Relaxed structures: Cu3Sn with Fe on 6 of 30 Cu sites

The cell and atoms relaxed within their starting symmetry. The learned potential PET-MAD chose the sites of any additives.

The crystal (Cu24Fe6Sn10), relaxed in r2SCAN:
{"group": "Amm2", "cell": {"a": 4.313, "b": 5.423, "c": 48.087}, "sites": [["Cu", "2a", 0, 0, 0.6707], ["Cu", "2a", 0, 0, 0.7702], ["Cu", "2a", 0, 0, 0.8701], ["Cu", "2a", 0, 0, 0.97], ["Cu", "2b", 0.5, 0, 0.0294], ["Cu", "2b", 0.5, 0, 0.2305], ["Cu", "2b", 0.5, 0, 0.3302], ["Cu", "2b", 0.5, 0, 0.4305], ["Cu", "4d", 0, 0.2429, 0.0152], ["Cu", "4d", 0, 0.2458, 0.2157], ["Cu", "4d", 0, 0.2459, 0.4153], ["Cu", "4d", 0, 0.2475, 0.3154], ["Cu", "4e", 0.5, 0.24, 0.984], ["Cu", "4e", 0.5, 0.2476, 0.7846], ["Cu", "4e", 0.5, 0.2484, 0.1849], ["Cu", "4e", 0.5, 0.2493, 0.8844], ["Fe", "2a", 0, 0, 0.5733], ["Fe", "2b", 0.5, 0, 0.1265], ["Fe", "4d", 0, 0.2478, 0.6158], ["Fe", "4e", 0.5, 0.2485, 0.0843], ["Sn", "2a", 0, 0, 0.0649], ["Sn", "2a", 0, 0, 0.1656], ["Sn", "2a", 0, 0, 0.2659], ["Sn", "2a", 0, 0, 0.3654], ["Sn", "2a", 0, 0, 0.4654], ["Sn", "2b", 0.5, 0, 0.5345], ["Sn", "2b", 0.5, 0, 0.6356], ["Sn", "2b", 0.5, 0, 0.7342], ["Sn", "2b", 0.5, 0, 0.8343], ["Sn", "2b", 0.5, 0, 0.9335]]}
